Relaxed structures: R-3c TeO3(01-12) on R-3c Ga2O3(01-12)

1 cell of TeO3(01-12) on 1 of Ga2O3(01-12), with [2-1-10] along [2-1-10]; the film is strained by +2.7% and +2.1% in the plane and +0.3% along its normal. The learned potential PET-MAD placed the film on the substrate, for up to three pairs of terminations. DFT then relaxed up to 6 Å on each side of the interface, with the rest of the substrate held and the rest of the film rigid, and the same atoms of each slab alone.

The interface (20 Ga, 66 O and 12 Te atoms), relaxed in r2SCAN+rVV10:
98
Lattice="4.9855 0 0 0 5.3197 0 0 0 53.76" pbc="T T F"
O 1.763 0.865 7.197
O 0.734 3.525 7.197
Ga 2.32 2.64 7.622
Ga 0.178 5.299 7.622
O 4.029 1.434 8.186
O 3.454 4.095 8.185
Ga 2.539 0.275 8.997
Ga 4.943 2.933 8.997
O 1.713 2.186 9.429
O 0.785 4.846 9.428
O 3.261 0.429 10.782
O 4.22 3.087 10.782
Ga 2.491 2.326 11.154
Ga 0.003 4.985 11.152
O 0.98 1.133 11.911
O 1.513 3.793 11.911
Ga 0 2.605 12.675
Ga 2.493 5.265 12.675
O 3.249 1.842 13.012
O 4.229 4.502 13.012
O 1.736 0.101 14.44
O 0.756 2.76 14.44
Ga 2.493 1.997 14.777
Ga 0 4.657 14.777
O 4.005 0.809 15.542
O 3.473 3.469 15.542
Ga 0 2.281 16.306
Ga 2.493 4.941 16.306
O 1.736 1.518 16.643
O 0.756 4.178 16.643
O 4.229 2.437 18.071
O 3.249 5.097 18.071
Ga 2.493 1.674 18.408
Ga 0 4.333 18.408
O 0.97 0.499 19.166
O 1.497 3.132 19.151
Ga 2.491 4.58 19.887
Ga 0.023 1.965 19.989
O 3.265 1.229 20.276
O 4.224 3.839 20.279
O 1.754 4.748 21.586
O 0.856 2.227 21.79
Ga 2.462 1.168 22.018
Ga 0.051 4.097 21.969
O 4.166 0.353 22.668
O 3.88 3.152 23.286
O 1.892 0.755 23.788
Ga 0.198 1.663 23.753
Ga 3.115 4.698 24.102
O 0.932 3.021 24.977
O 4.509 0.346 25.082
O 2.535 4.622 26.184
O 3.062 2.044 26.395
Te 1.455 3.059 26.761
Te 4.021 0.448 26.886
O 4.941 4.14 27.342
O 0.596 1.44 27.351
O 3.256 0.541 28.617
O 2.142 3.257 28.573
O 4.875 2.319 29.913
O 0.535 4.991 29.925
Te 3.953 0.686 30.403
Te 1.465 3.35 30.37
O 2.375 1.701 30.856
O 3.044 4.363 30.858
O 4.62 0.85 32.175
O 0.799 3.515 32.177
O 2.363 0.006 33.505
O 3.049 2.663 33.504
Te 3.956 0.999 33.957
Te 1.462 3.659 33.957
O 0.551 2 34.418
O 4.868 4.659 34.415
O 3.292 1.152 35.736
O 2.128 3.807 35.735
O 0.556 0.3 37.063
O 4.856 2.964 37.064
Te 3.955 1.297 37.516
Te 1.464 3.957 37.517
O 2.375 2.296 37.975
O 3.044 4.957 37.977
O 4.62 1.444 39.294
O 0.799 4.109 39.296
O 2.363 0.601 40.624
O 3.049 3.257 40.623
Te 3.954 1.602 41.059
Te 1.464 4.268 41.129
O 0.537 2.613 41.589
O 4.862 5.289 41.607
O 3.184 1.723 42.819
O 2.141 4.396 42.972
O 0.625 0.919 44.248
O 4.936 3.455 44.159
Te 3.961 1.853 44.515
Te 1.491 4.524 44.841
O 3.166 0.254 45.209
O 2.546 2.87 45.306
O 0.888 4.587 46.532

The strained slab of R-3c TeO3(01-12) alone (36 O and 12 Te atoms), relaxed in r2SCAN+rVV10:
48
Lattice="4.9855 0 0 0 5.3197 0 0 0 35.84" pbc="T T F"
O 4.505 0.397 7.151
O 2.851 2.109 8.402
O 2.248 4.722 8.504
Te 3.923 0.457 8.824
Te 1.444 3.131 9.155
O 4.802 4.072 9.428
O 0.463 1.547 9.499
O 3.293 0.581 10.709
O 2.197 3.249 10.854
O 4.89 2.346 12.104
O 0.538 4.985 12.084
Te 3.949 0.703 12.531
Te 1.464 3.366 12.608
O 2.372 1.719 13.042
O 3.041 4.38 13.045
O 4.618 0.868 14.362
O 0.796 3.533 14.363
O 2.36 0.024 15.691
O 3.046 2.68 15.69
Te 3.954 1.017 16.144
Te 1.459 3.677 16.143
O 0.549 2.018 16.604
O 4.865 4.676 16.602
O 3.289 1.17 17.923
O 2.125 3.825 17.921
O 0.553 0.318 19.25
O 4.853 2.981 19.251
Te 3.952 1.314 19.703
Te 1.461 3.974 19.703
O 2.372 2.313 20.161
O 3.041 4.975 20.163
O 4.618 1.462 21.481
O 0.796 4.127 21.482
O 2.36 0.619 22.81
O 3.046 3.275 22.809
Te 3.951 1.62 23.245
Te 1.462 4.285 23.316
O 0.534 2.631 23.775
O 4.859 5.307 23.793
O 3.182 1.74 25.005
O 2.139 4.414 25.159
O 4.934 3.472 26.345
O 0.623 0.937 26.434
Te 3.958 1.87 26.701
Te 1.488 4.542 27.028
O 3.163 0.272 27.395
O 2.543 2.888 27.493
O 0.885 4.605 28.718
